Relaxed structures from a DFT study of an O vacancy near the interface of amorphous La2O3 on amorphous HfO2

They can include metastable forms and reference structures, such as a clean host or a free molecule. Learned potentials proposed many of the starting structures, and made any amorphous part.

A reaction's end (HHf40La36O133, charge +1), relaxed in r2SCAN:
210
Lattice="11 0 0 0 11 0 0 0 24.8596" pbc="T T T"
La 1.988 9.168 0.086
La 1.214 4.699 0.3
O 4.436 6.154 0.293
Hf 9.682 7.115 0.337
O 8.287 2.167 0.361
O 0.603 7.357 0.846
La 7.614 10.535 0.903
O 0.729 10.823 0.886
La 4.382 1.939 1.102
O 0.335 3.016 1.51
La 7.602 4.359 1.451
O 8.886 8.511 1.457
O 5.923 8.565 1.577
O 9.533 5.618 1.705
O 2.906 8.551 2.066
O 6.025 0.588 2.262
O 3.769 3.782 2.389
La 4.045 5.997 2.838
La 0.783 0.787 2.982
O 6.396 5.717 3.06
O 3.266 0.825 3.159
La 4.574 9.78 3.232
La 0.799 7.961 3.307
O 9.515 0.132 3.418
La 7.718 7.709 3.425
O 8.179 3.476 3.532
La 10.624 4.269 3.68
O 1.597 5.872 3.751
La 7.597 1.234 3.989
O 9.754 7.816 4.485
O 6.63 9.415 4.539
O 1.115 10.002 4.498
O 0.995 2.576 4.57
La 3.479 2.768 4.555
O 4.29 4.95 5.043
O 3.896 8.218 5.026
O 5.801 2.251 5.264
La 6.611 4.518 5.253
La 9.896 10.061 5.684
O 7.333 6.651 5.847
O 10.036 4.359 5.88
O 8.522 0.92 6.19
La 2.676 10.473 6.248
La 2.633 6.397 6.336
La 9.622 6.544 6.647
O 0.694 7.635 6.56
La 5.703 8.25 6.555
O 2.849 1.931 6.795
La 0.484 2.633 6.93
O 5.098 10.483 7.18
O 0.579 10.884 7.204
La 6.619 1.223 7.389
O 1.681 4.554 7.692
O 9.131 8.814 7.675
O 4.334 5.83 7.917
O 3.075 8.743 7.867
O 6.408 3.501 7.971
La 3.918 3.486 8.306
La 0.668 8.866 8.547
O 9.599 5.917 8.977
O 5.914 8.095 9.144
O 0.398 2.428 9.4
La 4.373 10.012 9.428
La 7.623 4.811 9.533
O 7.388 0.199 9.556
O 4.429 1.386 9.748
La 8.049 8.911 9.696
La 0.647 5.018 9.915
La 4.035 6.651 9.989
O 1.745 7.125 10.023
O 2.073 10.389 10.031
La 9.701 0.93 10.205
O 2.856 3.986 10.413
O 10.241 9.568 10.446
O 8.561 3.028 10.522
La 2.088 1.497 10.727
O 5.799 4.18 11.108
La 6.34 1.848 11.224
O 3.921 8.605 11.596
O 7.978 5.724 11.842
La 1.332 8.869 11.781
O 0.063 1.422 12.212
O 8.407 1.031 12.255
O 10.843 7.09 12.345
O 7.542 9.387 12.284
H 3.84 1.612 12.438
O 0.962 4.67 12.431
O 4.357 5.898 12.382
La 3.121 3.935 12.807
Hf 6.335 5.13 12.839
La 9.529 3.254 12.867
La 8.71 7.568 13.061
O 2.077 10.838 13.147
O 7.143 3.252 13.309
Hf 4.236 7.699 13.347
O 5.934 0.736 13.527
O 2.229 7.544 13.638
Hf 7.897 10.773 13.614
O 6.24 7.154 13.651
Hf 0.76 6.185 13.847
Hf 3.85 0.311 14.069
Hf 0.376 0.643 14.111
O 9.823 9.933 14.094
O 5.23 4.374 14.485
O 4.456 9.422 14.459
O 9.728 1.718 14.641
O 1.442 2.282 14.585
O 10.587 4.565 14.697
O 7.906 5.811 14.823
Hf 6.268 2.411 14.942
O 2.395 5.039 14.876
O 4.176 2.019 14.996
O 10.312 7.261 15
O 7.636 8.984 15.381
O 4.479 7.053 15.492
O 7.524 0.766 15.591
Hf 6.59 7.115 15.744
Hf 1.122 3.687 15.931
O 2.735 10.841 15.881
Hf 9.716 8.949 16.031
O 8.044 3.334 16.058
Hf 4.136 4.884 16.13
Hf 9.384 5.413 16.151
O 0.002 10.985 16.156
O 5.138 0.074 16.444
Hf 3.965 9.06 16.439
Hf 9.296 1.46 16.673
O 5.432 3.012 16.851
O 2.899 3.428 16.862
O 0.399 5.668 16.862
O 8.655 7.183 17.01
Hf 6.832 10.287 17.037
Hf 3.766 1.538 17.173
O 10.694 2.924 17.161
O 5.941 5.565 17.201
O 2.231 8.354 17.179
O 5.791 8.465 17.216
O 8.829 10.428 17.396
Hf 1.447 10.321 17.536
O 3.352 6.035 17.633
O 10.843 8.921 17.713
Hf 7.091 3.661 17.855
O 1.851 1.356 18.015
O 8.756 4.871 18.051
O 7.853 1.79 18.169
O 3.507 10.295 18.241
Hf 1.424 6.579 18.293
O 10.105 1.042 19.042
O 1.427 4.504 18.995
Hf 4.837 6.241 18.974
O 6.253 10.328 18.977
O 4.605 1.683 19.126
Hf 0.584 2.623 19.151
Hf 8.883 6.51 19.189
O 8.475 8.496 19.201
Hf 9.853 9.999 19.305
O 0.93 10.298 19.55
O 6.847 6.502 19.633
O 10.857 6.94 19.635
O 4.46 4.537 19.823
O 7.042 3.41 19.859
Hf 4.471 10.779 19.939
O 2.729 6.626 20.085
O 4.784 7.946 20.068
Hf 6.689 8.62 20.14
Hf 8.437 1.843 20.333
O 9.951 3.27 20.296
O 1.731 2.592 20.823
Hf 5.265 2.828 20.788
Hf 2.437 4.665 20.823
O 8.497 10.746 20.765
O 3.158 9.638 21.146
O 10.343 9.096 21.226
O 9.066 5.844 21.272
O 5.751 9.951 21.396
O 0.646 5.193 21.489
Hf 1.227 9.929 21.465
O 4.13 1.047 21.645
O 6.714 1.66 21.626
Hf 3.617 7.632 21.842
O 7.574 7.936 21.788
Hf 10.823 7.009 21.928
O 3.735 3.491 22.021
Hf 10.113 4.021 22.261
O 6.125 4.223 22.296
O 9.092 2.178 22.395
O 1.543 8.106 22.42
Hf 7.361 5.932 22.492
Hf 8.581 9.558 22.524
O 2.99 5.831 22.591
O 1.093 0.424 22.679
O 5.386 6.672 22.677
Hf 2.489 2 22.81
Hf 5.009 10.701 23.119
O 0.654 3.116 23.35
O 8.403 4.38 23.415
O 9.716 8.077 23.365
Hf 7.267 2.551 23.483
Hf 4.518 4.757 23.613
O 10.613 5.734 23.647
O 4.124 8.809 23.641
O 6.711 9.423 23.825
O 9.089 10.728 23.958
O 3.372 0.566 24.117
O 6.068 0.973 24.196
O 3.083 3.378 24.37
O 7.434 6.616 24.442
La 10.491 1.426 24.575
Hf 5.699 7.736 24.648
O 5.865 3.619 24.764

A reaction's end (HHf40La36O133, charge +1), relaxed in r2SCAN:
210
Lattice="11 0 0 0 11 0 0 0 24.8596" pbc="T T T"
La 1.997 9.132 0.107
La 1.195 4.651 0.346
O 4.386 6.155 0.253
Hf 9.68 7.083 0.338
O 8.273 2.15 0.359
O 0.593 7.342 0.847
La 7.602 10.513 0.921
O 0.728 10.784 0.884
La 4.362 1.933 1.089
O 0.321 2.96 1.512
La 7.585 4.35 1.46
O 8.866 8.465 1.453
O 5.898 8.568 1.565
O 9.559 5.549 1.659
O 2.906 8.502 2.083
O 6.01 0.593 2.254
O 3.668 3.796 2.333
La 4.016 5.988 2.811
La 0.756 0.782 2.972
O 6.365 5.712 3.035
O 3.251 0.826 3.105
La 4.553 9.782 3.241
La 0.777 7.968 3.324
O 9.476 0.127 3.379
La 7.678 7.711 3.441
O 8.165 3.489 3.549
La 10.601 4.254 3.707
O 1.566 5.877 3.778
La 7.574 1.238 3.992
La 3.46 2.754 4.529
O 9.728 7.834 4.474
O 6.587 9.414 4.519
O 1.1 10.016 4.492
O 0.978 2.564 4.563
O 4.264 4.94 5.005
O 3.839 8.263 5.069
O 5.773 2.264 5.257
La 6.58 4.523 5.285
La 9.882 10.076 5.698
O 7.319 6.665 5.823
O 10.053 4.375 5.899
O 8.482 0.911 6.173
La 2.592 6.376 6.294
La 2.658 10.427 6.264
O 0.69 7.688 6.527
La 9.615 6.57 6.625
La 5.668 8.234 6.593
O 2.854 1.939 6.748
La 0.528 2.61 6.94
O 5.07 10.475 7.179
O 0.568 10.881 7.213
La 6.581 1.241 7.397
O 1.694 4.557 7.681
O 9.115 8.845 7.675
O 4.353 5.886 7.84
O 6.473 3.542 7.949
O 3.06 8.724 7.938
La 3.911 3.509 8.287
La 0.643 8.841 8.572
O 9.648 6.025 8.942
O 5.909 8.176 9.129
O 0.572 2.391 9.391
La 4.355 10.033 9.443
O 7.471 0.317 9.546
O 4.457 1.445 9.623
La 7.745 4.82 9.552
La 8.053 8.984 9.694
La 0.573 4.945 9.935
La 3.968 6.681 9.92
O 1.684 7.128 10.058
O 2.057 10.379 10.08
La 9.788 1.016 10.223
O 2.928 4.154 10.398
O 10.24 9.602 10.473
O 9.173 3.392 10.575
La 2.182 1.448 10.837
O 5.938 4.123 11.122
La 6.24 1.816 11.256
O 3.896 8.608 11.579
O 7.86 6.012 11.693
La 1.32 8.846 11.802
O 8.459 1.202 12.185
O 0.154 1.416 12.324
O 4.472 5.93 12.311
O 7.655 9.581 12.332
O 10.835 7.045 12.373
O 0.934 4.603 12.48
La 3.195 4.029 12.729
Hf 6.422 5.192 12.807
La 9.682 3.277 12.928
La 8.729 7.697 13.034
O 2.136 10.895 13.174
O 7.255 3.352 13.337
Hf 4.255 7.706 13.311
O 6.08 0.822 13.574
O 2.255 7.473 13.615
Hf 8.091 10.974 13.636
O 6.264 7.239 13.656
Hf 4.02 0.338 13.909
Hf 0.765 6.133 13.87
O 9.983 9.913 14.097
Hf 0.451 0.557 14.186
O 5.232 4.39 14.443
O 4.491 9.432 14.402
O 9.708 1.568 14.619
O 7.901 5.825 14.742
O 4.089 2.014 14.926
H 2.368 2.224 14.925
O 1.39 2.326 14.918
Hf 6.312 2.502 14.908
O 10.671 4.546 14.872
O 2.376 5.046 14.963
O 10.315 7.237 15.004
O 7.696 9.025 15.373
O 4.488 7.076 15.473
O 7.548 0.806 15.64
Hf 6.607 7.172 15.712
O 2.702 10.843 15.875
O 8.073 3.385 16.039
Hf 4.154 4.938 16.084
Hf 9.304 5.4 16.115
Hf 9.733 8.89 16.058
O 10.988 10.983 16.237
O 5.148 0.071 16.403
Hf 1.152 3.975 16.409
Hf 3.993 9.137 16.374
Hf 9.327 1.419 16.692
O 5.494 2.958 16.8
O 3.031 3.422 16.878
O 0.323 5.801 16.987
O 8.602 7.183 16.972
Hf 6.86 10.313 17.028
Hf 3.799 1.518 17.168
O 10.663 2.884 17.22
O 5.926 5.572 17.176
O 2.279 8.411 17.172
O 5.804 8.506 17.167
O 8.859 10.377 17.429
Hf 1.471 10.354 17.544
O 3.274 6.05 17.598
O 10.909 8.802 17.729
Hf 7.098 3.632 17.857
O 1.871 1.361 18.037
O 8.741 4.866 18.044
O 7.875 1.774 18.17
O 3.534 10.336 18.227
Hf 1.397 6.865 18.287
O 1.417 4.332 18.83
Hf 4.803 6.238 18.914
O 6.26 10.321 18.968
O 10.085 0.974 19.095
O 4.634 1.69 19.116
Hf 0.545 2.517 19.209
Hf 8.87 6.468 19.218
O 8.474 8.454 19.202
Hf 9.854 9.938 19.338
O 6.825 6.491 19.594
O 0.936 10.251 19.555
O 10.836 6.97 19.681
O 4.443 4.542 19.779
O 7.039 3.393 19.857
Hf 4.481 10.787 19.94
O 2.645 6.641 20.016
O 4.763 7.914 20.047
Hf 6.676 8.598 20.121
O 9.915 3.232 20.308
Hf 8.413 1.804 20.354
Hf 2.408 4.642 20.718
O 1.702 2.57 20.846
Hf 5.261 2.835 20.784
O 8.471 10.692 20.77
O 3.152 9.634 21.122
O 9.052 5.818 21.267
O 10.345 9.091 21.262
O 0.627 5.143 21.416
O 5.732 9.922 21.387
Hf 1.23 9.916 21.485
O 4.128 1.047 21.637
O 6.695 1.643 21.627
Hf 3.623 7.631 21.83
O 7.552 7.907 21.768
Hf 10.839 6.979 21.929
O 3.702 3.498 21.969
Hf 10.111 3.991 22.267
O 6.109 4.22 22.279
O 9.077 2.144 22.406
O 1.545 8.095 22.431
O 2.992 5.818 22.485
Hf 7.353 5.919 22.501
Hf 8.557 9.518 22.539
O 1.088 0.42 22.68
O 5.379 6.668 22.671
Hf 2.477 2.005 22.803
Hf 5.002 10.695 23.111
O 9.672 8.003 23.347
O 0.636 3.09 23.364
O 8.399 4.365 23.411
Hf 7.255 2.538 23.495
Hf 4.49 4.757 23.579
O 10.65 5.699 23.622
O 4.114 8.8 23.619
O 6.701 9.403 23.817
O 9.09 10.674 23.977
O 3.37 0.562 24.105
O 6.064 0.956 24.195
O 3.073 3.376 24.337
O 7.406 6.589 24.451
La 10.481 1.385 24.574
Hf 5.684 7.724 24.644
O 5.848 3.622 24.744

A reaction's end (HHf40La36O133, charge +1), relaxed in r2SCAN:
210
Lattice="11 0 0 0 11 0 0 0 24.8596" pbc="T T T"
La 2.004 9.145 0.107
La 1.218 4.672 0.343
O 4.423 6.164 0.279
Hf 9.69 7.103 0.349
O 8.291 2.16 0.365
O 0.606 7.353 0.86
La 7.621 10.533 0.923
O 0.739 10.803 0.882
La 4.375 1.937 1.099
O 0.327 2.99 1.51
La 7.601 4.358 1.472
O 8.878 8.497 1.454
O 5.916 8.58 1.572
O 9.547 5.593 1.697
O 2.918 8.522 2.079
O 6.024 0.601 2.26
O 3.69 3.803 2.342
La 4.036 5.994 2.822
La 0.765 0.79 2.975
O 6.381 5.717 3.044
O 3.261 0.833 3.106
La 4.567 9.79 3.243
La 0.798 7.974 3.335
O 9.488 0.139 3.384
La 7.696 7.715 3.434
O 8.174 3.489 3.555
La 10.61 4.265 3.71
O 1.582 5.879 3.788
La 7.584 1.242 4.003
La 3.469 2.759 4.532
O 9.741 7.843 4.471
O 6.603 9.42 4.522
O 1.111 10.027 4.493
O 0.985 2.573 4.559
O 4.279 4.941 5.012
O 3.848 8.26 5.058
O 5.78 2.265 5.267
La 6.596 4.522 5.292
La 9.888 10.078 5.698
O 7.332 6.667 5.821
O 10.046 4.372 5.9
O 8.498 0.919 6.186
La 2.604 6.376 6.288
La 2.665 10.424 6.27
O 0.702 7.695 6.513
La 9.623 6.573 6.617
La 5.682 8.237 6.585
O 2.852 1.927 6.738
La 0.528 2.597 6.933
O 5.069 10.476 7.171
O 0.571 10.879 7.214
La 6.591 1.235 7.406
O 1.69 4.555 7.664
O 9.111 8.843 7.669
O 4.362 5.871 7.836
O 3.078 8.698 7.941
O 6.485 3.538 7.954
La 3.918 3.502 8.271
La 0.652 8.831 8.563
O 9.638 6.054 8.936
O 5.918 8.177 9.111
O 0.595 2.371 9.386
La 4.378 10.03 9.439
O 7.462 0.286 9.549
O 4.466 1.445 9.608
La 7.75 4.822 9.55
La 8.067 8.935 9.695
La 0.569 4.937 9.9
La 3.953 6.691 9.896
O 1.67 7.133 10.057
O 2.071 10.371 10.058
La 9.785 0.994 10.2
O 2.946 4.179 10.364
O 9.232 3.429 10.543
O 10.243 9.614 10.452
La 2.192 1.425 10.835
O 5.958 4.093 11.15
La 6.228 1.787 11.261
O 7.806 6.097 11.648
O 3.901 8.607 11.575
La 1.314 8.876 11.792
O 8.452 1.224 12.164
O 0.161 1.327 12.293
O 4.48 5.928 12.294
O 0.952 4.644 12.432
O 10.812 7.093 12.378
O 7.647 9.622 12.371
La 3.204 4.033 12.676
Hf 6.441 5.209 12.797
La 9.762 3.245 12.879
La 8.701 7.734 13.068
O 2.185 10.877 13.155
Hf 4.247 7.693 13.296
O 7.375 3.436 13.353
O 6.076 0.938 13.631
O 2.246 7.51 13.617
Hf 8.135 0.023 13.657
O 6.25 7.229 13.672
Hf 0.755 6.173 13.838
Hf 4.045 0.268 13.93
O 9.949 9.904 14.131
Hf 0.51 0.573 14.213
O 5.239 4.329 14.417
O 4.53 9.389 14.416
O 9.69 1.537 14.6
O 1.386 2.314 14.768
O 10.629 4.573 14.765
O 7.906 5.861 14.78
O 3.832 1.988 14.95
H 2.804 2.185 14.857
Hf 6.46 2.594 14.916
O 2.41 5.037 14.888
O 10.319 7.247 15.029
O 7.663 9.018 15.41
O 4.465 7.035 15.472
O 7.554 0.818 15.661
Hf 6.583 7.166 15.73
O 2.621 10.699 15.834
O 8.084 3.387 16.049
Hf 1.137 3.824 16.118
Hf 4.151 4.91 16.083
Hf 9.353 5.439 16.128
Hf 9.711 8.915 16.076
O 10.975 0.024 16.256
O 5.09 0.104 16.338
Hf 3.927 9.075 16.387
Hf 9.334 1.42 16.72
O 5.475 2.978 16.756
O 2.966 3.436 16.887
O 0.375 5.698 16.916
O 8.637 7.193 17.014
Hf 6.811 10.325 16.995
Hf 3.787 1.524 17.22
O 10.685 2.917 17.197
O 5.941 5.564 17.177
O 5.76 8.507 17.171
O 2.265 8.339 17.278
O 8.805 10.402 17.442
O 3.338 6.007 17.618
Hf 1.454 10.321 17.556
O 10.861 8.894 17.736
Hf 7.087 3.667 17.875
O 1.868 1.364 18.022
O 8.743 4.872 18.041
O 7.873 1.817 18.184
O 3.534 10.359 18.211
Hf 1.436 6.635 18.323
O 1.431 4.465 18.967
Hf 4.825 6.24 18.95
O 6.253 10.328 18.95
O 10.1 1.031 19.052
O 4.646 1.699 19.117
Hf 0.578 2.6 19.182
Hf 8.889 6.488 19.212
O 8.499 8.471 19.231
Hf 9.856 9.986 19.33
O 6.843 6.504 19.598
O 0.933 10.308 19.574
O 10.865 6.94 19.663
O 4.471 4.536 19.813
O 7.049 3.427 19.868
Hf 4.484 10.782 19.944
O 2.727 6.62 20.068
O 4.786 7.939 20.057
Hf 6.694 8.615 20.123
Hf 8.44 1.841 20.347
O 9.952 3.265 20.31
O 1.736 2.583 20.836
Hf 5.279 2.841 20.806
Hf 2.44 4.655 20.808
O 8.496 10.738 20.773
O 3.163 9.636 21.127
O 10.352 9.095 21.25
O 9.066 5.837 21.277
O 5.758 9.949 21.384
O 0.652 5.177 21.479
Hf 1.235 9.924 21.483
O 4.143 1.05 21.633
O 6.723 1.663 21.629
Hf 3.634 7.632 21.843
O 7.561 7.927 21.779
Hf 10.837 7 21.941
O 3.737 3.493 22.015
Hf 10.124 4.015 22.281
O 6.129 4.226 22.299
O 9.098 2.172 22.406
O 1.556 8.098 22.427
Hf 7.366 5.934 22.509
Hf 8.574 9.541 22.535
O 3.003 5.829 22.561
O 1.099 0.425 22.686
O 5.392 6.673 22.678
Hf 2.491 2.002 22.815
Hf 5.021 10.703 23.116
O 0.659 3.105 23.362
O 8.41 4.38 23.425
O 9.695 8.044 23.362
Hf 7.276 2.55 23.5
Hf 4.517 4.76 23.616
O 10.636 5.723 23.65
O 4.13 8.811 23.628
O 6.713 9.422 23.821
O 9.094 10.707 23.966
O 3.385 0.567 24.106
O 6.076 0.972 24.195
O 3.086 3.378 24.361
O 7.426 6.61 24.454
La 10.496 1.405 24.577
Hf 5.702 7.741 24.652
O 5.868 3.625 24.766

A reaction's end (HHf40La36O133, charge +1), relaxed in r2SCAN:
210
Lattice="11 0 0 0 11 0 0 0 24.8596" pbc="T T T"
La 1.991 9.176 0.091
La 1.214 4.706 0.303
O 4.435 6.163 0.293
Hf 9.684 7.124 0.34
O 8.287 2.175 0.363
O 0.604 7.368 0.849
La 7.613 10.543 0.904
O 0.731 10.832 0.889
La 4.383 1.947 1.104
O 0.336 3.023 1.513
La 7.604 4.368 1.452
O 8.885 8.52 1.457
O 5.922 8.575 1.578
O 9.536 5.626 1.706
O 2.908 8.559 2.07
O 6.027 0.597 2.264
O 3.769 3.791 2.39
La 4.046 6.005 2.839
La 0.785 0.797 2.985
O 6.398 5.726 3.061
O 3.269 0.835 3.158
La 4.576 9.79 3.236
La 0.803 7.971 3.314
O 9.519 0.141 3.422
La 7.719 7.72 3.426
O 8.182 3.486 3.533
La 10.627 4.278 3.683
O 1.6 5.881 3.755
La 7.601 1.243 3.99
O 9.755 7.827 4.485
O 6.633 9.425 4.541
O 1.119 10.014 4.502
O 1 2.586 4.572
La 3.483 2.776 4.558
O 4.293 4.96 5.044
O 3.897 8.231 5.033
O 5.805 2.262 5.265
La 6.614 4.528 5.252
La 9.898 10.071 5.689
O 7.336 6.659 5.848
O 10.04 4.369 5.881
O 8.524 0.928 6.191
La 2.637 6.405 6.339
La 2.677 10.476 6.254
La 9.627 6.555 6.646
O 0.699 7.65 6.555
La 5.708 8.259 6.56
O 2.853 1.939 6.796
La 0.493 2.642 6.932
O 5.094 10.492 7.181
O 0.58 10.892 7.211
La 6.62 1.23 7.389
O 1.686 4.564 7.694
O 9.129 8.823 7.681
O 4.341 5.838 7.92
O 3.077 8.743 7.877
O 6.409 3.501 7.983
La 3.924 3.494 8.314
La 0.669 8.869 8.551
O 9.612 5.931 8.971
O 5.918 8.112 9.145
O 0.418 2.434 9.404
La 4.374 10.019 9.431
La 7.632 4.829 9.532
O 7.403 0.216 9.553
La 8.054 8.921 9.705
O 4.434 1.392 9.754
La 0.646 5.021 9.918
La 4.033 6.662 9.988
O 1.743 7.134 10.032
O 2.073 10.396 10.035
La 9.714 0.942 10.194
O 2.864 4.003 10.419
O 10.245 9.577 10.447
O 8.607 3.07 10.528
La 2.101 1.5 10.74
O 5.808 4.184 11.11
La 6.351 1.861 11.225
O 3.921 8.615 11.598
O 7.94 5.803 11.802
La 1.328 8.88 11.786
O 8.418 1.062 12.228
O 0.081 1.41 12.221
O 10.837 7.097 12.348
O 7.57 9.441 12.314
H 3.864 1.625 12.442
O 0.956 4.67 12.433
O 4.362 5.907 12.381
La 3.125 3.948 12.809
Hf 6.343 5.151 12.831
La 9.559 3.245 12.868
La 8.704 7.605 13.067
O 2.102 10.855 13.15
O 7.164 3.281 13.308
Hf 4.232 7.707 13.348
O 5.959 0.765 13.535
O 2.223 7.549 13.637
Hf 7.957 10.834 13.634
O 6.236 7.176 13.656
Hf 0.752 6.19 13.845
Hf 3.88 0.32 14.071
Hf 0.405 0.642 14.13
O 9.851 9.918 14.108
O 5.232 4.385 14.482
O 4.46 9.424 14.462
O 9.682 1.651 14.61
O 1.404 2.305 14.606
O 10.586 4.567 14.705
O 7.902 5.825 14.816
Hf 6.273 2.44 14.936
O 2.396 5.05 14.878
O 4.173 2.032 14.996
O 10.308 7.255 15.006
O 7.639 8.995 15.393
O 4.474 7.056 15.494
O 7.508 0.782 15.613
Hf 6.586 7.128 15.743
O 2.723 10.85 15.875
Hf 1.124 3.716 15.96
Hf 9.713 8.94 16.043
O 8.053 3.348 16.053
Hf 4.14 4.897 16.128
Hf 9.376 5.417 16.145
O -0.001 0.013 16.175
O 5.125 0.07 16.433
Hf 3.961 9.068 16.439
Hf 9.296 1.458 16.673
O 5.441 3.018 16.849
O 2.909 3.439 16.867
O 0.395 5.674 16.868
O 8.653 7.189 17.011
Hf 6.828 10.295 17.034
Hf 3.768 1.548 17.173
O 10.689 2.925 17.161
O 5.942 5.574 17.201
O 2.228 8.362 17.186
O 5.784 8.471 17.218
O 8.826 10.435 17.401
Hf 1.447 10.335 17.541
O 3.35 6.042 17.634
O 10.844 8.929 17.718
Hf 7.096 3.666 17.856
O 1.855 1.369 18.02
O 8.757 4.879 18.051
O 7.863 1.802 18.174
O 3.505 10.307 18.24
Hf 1.425 6.593 18.296
O 1.426 4.508 18.993
Hf 4.838 6.249 18.972
O 6.251 10.335 18.975
O 10.106 1.048 19.058
O 4.608 1.691 19.125
Hf 0.581 2.629 19.157
Hf 8.883 6.515 19.192
O 8.476 8.501 19.204
Hf 9.853 10.005 19.31
O 6.847 6.51 19.634
O 10.857 6.949 19.638
O 0.931 10.305 19.553
O 4.46 4.547 19.825
O 7.041 3.418 19.86
Hf 4.47 10.787 19.94
O 2.725 6.634 20.085
O 4.784 7.951 20.07
Hf 6.689 8.628 20.14
Hf 8.438 1.851 20.336
O 9.949 3.281 20.299
O 1.729 2.6 20.827
Hf 5.265 2.837 20.788
Hf 2.436 4.673 20.821
O 8.492 10.751 20.768
O 3.158 9.646 21.146
O 10.344 9.105 21.23
O 9.066 5.852 21.274
O 5.749 9.959 21.396
O 0.646 5.2 21.49
Hf 1.227 9.937 21.468
O 4.129 1.055 21.645
O 6.714 1.669 21.629
Hf 3.618 7.64 21.843
O 7.572 7.944 21.79
Hf 10.825 7.017 21.931
O 3.735 3.499 22.021
Hf 10.113 4.029 22.264
O 6.126 4.231 22.297
O 9.093 2.185 22.398
O 1.543 8.114 22.423
Hf 7.361 5.941 22.495
Hf 8.58 9.564 22.527
O 2.991 5.838 22.589
O 1.093 0.432 22.682
O 5.386 6.68 22.678
Hf 2.489 2.009 22.812
Hf 5.01 10.71 23.119
O 0.654 3.123 23.353
O 8.403 4.388 23.418
O 9.715 8.083 23.366
Hf 7.267 2.559 23.485
Hf 4.518 4.765 23.613
O 10.615 5.742 23.65
O 4.124 8.818 23.641
O 6.711 9.431 23.826
O 9.089 10.736 23.96
O 3.373 0.575 24.118
O 6.069 0.981 24.198
O 3.083 3.387 24.372
O 7.433 6.624 24.445
La 10.492 1.433 24.578
Hf 5.699 7.745 24.65
O 5.865 3.628 24.765
